Relaxed structures: LiFeHfTiO6

In LiFeHfTiO6, every Ti atom was replaced by Zr or Sn. Each began in the structure of LiFeHfTiO6, and the atoms and the lattice relaxed within its symmetry.

LiFeHfTiO6 (R3), spin-polarized, relaxed in r2SCAN+rVV10 (our DFT code):
{"group": "R3", "cell": {"a": 5.161, "c": 13.765}, "sites": [["Fe", "3a", 0, 0, 0.7165], ["Hf", "3a", 0, 0, 0.5021], ["Li", "3a", 0, 0, 0.0031], ["O", "9b", 0.0391, 0.3518, 0.7817], ["O", "9b", 0.0568, 0.7095, 0.2773], ["Ti", "3a", 0, 0, 0.217]]}

LiFeHfZrO6 (R3), spin-polarized, relaxed in PBEsol (VASP):
{"group": "R3", "cell": {"a": 5.315, "c": 13.861}, "sites": [["Fe", "3a", 0, 0, 0.2823], ["Hf", "3a", 0, 0, 0.4941], ["Li", "3a", 0, 0, 0.0047], ["O", "9b", 0.0105, 0.3572, 0.5518], ["O", "9b", 0.0209, 0.7219, 0.3882], ["Zr", "3a", 0, 0, 0.7832]]}

LiFeHfZrO6 (R3), spin-polarized, relaxed in r2SCAN (our DFT code):
{"group": "R3", "cell": {"a": 5.328, "c": 13.959}, "sites": [["Fe", "3a", 0, 0, 0.7162], ["Hf", "3a", 0, 0, 0.5047], ["Li", "3a", 0, 0, 0.996], ["O", "9b", 0.0239, 0.3434, 0.7817], ["O", "9b", 0.0562, 0.6889, 0.2788], ["Zr", "3a", 0, 0, 0.2172]]}

LiFeHfZrO6 (R3), spin-polarized, relaxed in r2SCAN+rVV10 (our DFT code):
{"group": "R3", "cell": {"a": 5.314, "c": 13.891}, "sites": [["Fe", "3a", 0, 0, 0.2838], ["Hf", "3a", 0, 0, 0.4958], ["Li", "3a", 0, 0, 0.0035], ["O", "9b", 0.011, 0.3582, 0.5519], ["O", "9b", 0.0199, 0.7212, 0.3877], ["Zr", "3a", 0, 0, 0.7824]]}

LiFeHfSnO6 (R3), spin-polarized, not the ground state, relaxed in PBEsol (VASP):
{"group": "R3", "cell": {"a": 5.284, "c": 13.887}, "sites": [["Fe", "3a", 0, 0, 0.7169], ["Hf", "3a", 0, 0, 0.5058], ["Li", "3a", 0, 0, 0.9943], ["O", "9b", 0.0281, 0.346, 0.7822], ["O", "9b", 0.0537, 0.6853, 0.2792], ["Sn", "3a", 0, 0, 0.2146]]}

LiFeHfSnO6 (R3), spin-polarized, not the ground state, relaxed in r2SCAN (our DFT code):
{"group": "R3", "cell": {"a": 5.287, "c": 13.933}, "sites": [["Fe", "3a", 0, 0, 0.7155], ["Hf", "3a", 0, 0, 0.5048], ["Li", "3a", 0, 0, 0.9939], ["O", "9b", 0.0303, 0.3466, 0.783], ["O", "9b", 0.0546, 0.6889, 0.2795], ["Sn", "3a", 0, 0, 0.2141]]}

LiFeHfSnO6 (R3), spin-polarized, not the ground state, relaxed in r2SCAN+rVV10 (our DFT code):
{"group": "R3", "cell": {"a": 5.273, "c": 13.866}, "sites": [["Fe", "3a", 0, 0, 0.2846], ["Hf", "3a", 0, 0, 0.4958], ["Li", "3a", 0, 0, 0.0053], ["O", "9b", 0.0141, 0.3644, 0.5507], ["O", "9b", 0.0204, 0.7198, 0.387], ["Sn", "3a", 0, 0, 0.7855]]}

LiFeHfSnO6 (R3), held on the lattice of LiFeHfTiO6, spin-polarized, relaxed in HSE06 (our DFT code):
{"group": "R3", "cell": {"a": 5.171, "c": 13.838}, "sites": [["Fe", "3a", 0, 0, 0.2862], ["Hf", "3a", 0, 0, 0.4963], ["Li", "3a", 0, 0, 0.003], ["O", "9b", 0.0151, 0.7145, 0.3868], ["O", "9b", 0.0154, 0.3672, 0.5512], ["Sn", "3a", 0, 0, 0.7848]]}

LiFeHfSnO6 (R3), held on the lattice of LiFeHfTiO6, spin-polarized, relaxed in PBEsol (VASP):
{"group": "R3", "cell": {"a": 5.161, "c": 13.757}, "sites": [["Fe", "3a", 0, 0, 0.2846], ["Hf", "3a", 0, 0, 0.4958], ["Li", "3a", 0, 0, 0.0005], ["O", "9b", 0.0074, 0.7106, 0.3871], ["O", "9b", 0.0157, 0.3166, 0.8863], ["Sn", "3a", 0, 0, 0.7834]]}

LiFeHfSnO6 (R3), held on the lattice of LiFeHfTiO6, spin-polarized, relaxed in r2SCAN (our DFT code):
{"group": "R3", "cell": {"a": 5.174, "c": 13.836}, "sites": [["Fe", "3a", 0, 0, 0.714], ["Hf", "3a", 0, 0, 0.5035], ["Li", "3a", 0, 0, 0.9983], ["O", "9b", 0.0337, 0.3495, 0.7816], ["O", "9b", 0.0458, 0.679, 0.2798], ["Sn", "3a", 0, 0, 0.2156]]}

LiFeHfSnO6 (R3), held on the lattice of LiFeHfTiO6, spin-polarized, relaxed in r2SCAN+rVV10 (our DFT code):
{"group": "R3", "cell": {"a": 5.161, "c": 13.766}, "sites": [["Fe", "3a", 0, 0, 0.2859], ["Hf", "3a", 0, 0, 0.497], ["Li", "3a", 0, 0, 0.001], ["O", "9b", 0.0104, 0.711, 0.3867], ["O", "9b", 0.017, 0.3679, 0.5521], ["Sn", "3a", 0, 0, 0.7839]]}
